Relaxed surfaces of Nb2O5 (P4/n)

Miller indices refer to the conventional cell with roughly a = 7.0 Å, c = 4.1 Å. A slab's termination, or an adsorbate's site, needn't be the most stable one. Unless it was free, the lattice is the bulk crystal's, which may come from another functional.

A (001) slab with H2O added as an adsorbate (2 H, 8 Nb and 21 O atoms), relaxed in r2SCAN with the first 6 atoms held:
31
Lattice="6.9596 0 0 0 6.9596 0 0 0 25.0354" pbc="T T F"
O 1.74 1.749 5.952
Nb 1.742 1.742 7.638
O 3.735 1.687 8.026
O 6.714 1.796 8.031
O 1.803 3.733 8.034
O 1.697 6.709 8.02
Nb 5.217 1.728 9.079
Nb 1.725 5.219 9.077
O 5.233 0.13 10.036
O 0.114 5.104 10.004
O 5.111 3.269 10.13
O 3.271 5.243 10.127
O 1.752 1.756 10.23
Nb 5.194 5.195 10.59
Nb 1.636 1.635 11.962
O 6.63 1.751 12.224
O 1.531 6.616 12.173
O 5.269 5.259 12.335
O 3.553 1.505 12.517
O 1.744 3.562 12.522
Nb 5.175 1.712 13.38
Nb 1.707 5.205 13.377
O 5.139 3.25 14.375
O 3.254 5.403 14.352
O 5.431 0.295 14.521
O 1.295 1.177 14.53
O 0.262 5.186 14.506
Nb 5.211 5.225 14.794
H 0.503 0.734 14.878
H 1.816 1.445 15.294
O 5.141 5.177 16.486

A (001) slab with H2O added as an adsorbate (2 H, 8 Nb and 21 O atoms), relaxed in r2SCAN with the first 6 atoms held:
31
Lattice="6.9596 0 0 0 6.9596 0 0 0 25.0354" pbc="T T F"
O 1.74 1.749 5.952
Nb 1.742 1.742 7.638
O 3.735 1.687 8.026
O 6.714 1.796 8.031
O 1.803 3.733 8.034
O 1.697 6.709 8.02
Nb 5.226 1.762 9.079
Nb 1.762 5.231 9.076
O 5.194 3.359 10.036
O 3.364 5.348 10.018
O 5.323 0.229 10.142
O 0.199 5.218 10.101
O 1.73 1.711 10.227
Nb 5.246 5.256 10.591
Nb 1.827 1.852 11.959
O 1.922 3.834 12.143
O 3.783 1.739 12.262
O 5.19 5.186 12.336
O 6.872 1.978 12.507
O 1.714 6.882 12.529
Nb 5.26 1.775 13.389
Nb 1.765 5.233 13.371
O 5.31 0.239 14.383
O 0.227 5.045 14.362
O 2.125 2.398 14.53
O 5.016 3.19 14.534
O 3.226 5.26 14.48
Nb 5.228 5.222 14.797
H 2.948 2.775 14.882
H 1.583 2.175 15.293
O 5.284 5.273 16.49

A (001) slab with NH3 added as an adsorbate (3 H, 1 N, 8 Nb and 20 O atoms), relaxed in r2SCAN with the first 6 atoms held:
32
Lattice="6.9596 0 0 0 6.9596 0 0 0 25.0354" pbc="T T F"
O 1.74 1.749 5.952
Nb 1.742 1.742 7.638
O 3.735 1.687 8.026
O 6.714 1.796 8.031
O 1.803 3.733 8.034
O 1.697 6.709 8.02
Nb 5.223 1.742 9.078
Nb 1.748 5.225 9.078
O 5.294 0.17 10.079
O 5.172 3.313 10.084
O 0.179 5.156 10.084
O 3.324 5.293 10.075
O 1.72 1.733 10.227
Nb 5.23 5.222 10.595
Nb 1.764 1.732 11.972
O 3.722 1.617 12.282
O 1.857 3.688 12.345
O 5.223 5.223 12.344
O 1.621 6.741 12.345
O 6.778 1.86 12.416
Nb 5.212 1.736 13.377
Nb 1.711 5.212 13.379
O 5.053 3.222 14.444
O 0.222 5.091 14.446
O 5.279 0.253 14.459
O 3.189 5.333 14.462
N 1.939 1.724 14.635
Nb 5.192 5.214 14.807
H 2.434 0.911 15.002
H 2.454 2.523 15.001
H 1.05 1.737 15.129
O 5.195 5.205 16.502

A (001) slab with NH3 added as an adsorbate (3 H, 1 N, 8 Nb and 20 O atoms), relaxed in r2SCAN with the first 6 atoms held:
32
Lattice="6.9596 0 0 0 6.9596 0 0 0 25.0354" pbc="T T F"
O 1.74 1.749 5.952
Nb 1.742 1.742 7.638
O 3.735 1.687 8.026
O 6.714 1.796 8.031
O 1.803 3.733 8.034
O 1.697 6.709 8.02
Nb 5.225 1.739 9.077
Nb 1.754 5.224 9.076
O 5.319 0.162 10.067
O 5.18 3.306 10.091
O 0.193 5.149 10.099
O 3.342 5.287 10.051
O 1.74 1.737 10.222
Nb 5.238 5.218 10.592
Nb 1.81 1.721 11.968
O 3.773 1.586 12.247
O 5.203 5.232 12.34
O 1.654 6.725 12.317
O 6.833 1.868 12.443
O 1.942 3.674 12.354
Nb 5.242 1.738 13.366
Nb 1.747 5.206 13.367
O 5.026 3.225 14.423
O 0.233 5.078 14.397
O 5.312 0.261 14.455
O 3.199 5.369 14.479
N 2.027 1.67 14.605
Nb 5.21 5.218 14.793
H 2.523 0.845 14.939
H 2.55 2.459 14.978
H 1.141 1.671 15.104
O 5.242 5.201 16.486

A (001) slab (8 Nb and 20 O atoms), relaxed in r2SCAN with the first 6 atoms held:
28
Lattice="6.9596 0 0 0 6.9596 0 0 0 25.0354" pbc="T T F"
O 1.74 1.749 5.952
Nb 1.742 1.742 7.638
O 3.735 1.687 8.026
O 6.714 1.796 8.031
O 1.803 3.733 8.034
O 1.697 6.709 8.02
Nb 5.222 1.744 9.079
Nb 1.745 5.225 9.078
O 5.274 0.183 10.101
O 5.165 3.309 10.095
O 0.173 5.174 10.084
O 3.31 5.282 10.094
O 1.749 1.734 10.175
Nb 5.222 5.225 10.609
Nb 1.748 1.738 11.917
O 3.659 1.684 12.44
O 6.796 1.793 12.439
O 1.803 3.656 12.425
O 5.226 5.223 12.351
O 1.694 6.782 12.43
Nb 1.749 5.218 13.446
Nb 5.227 1.738 13.451
O 5.284 0.25 14.502
O 5.173 3.226 14.501
O 0.259 5.161 14.494
O 3.238 5.273 14.496
Nb 5.23 5.218 14.89
O 5.233 5.217 16.577
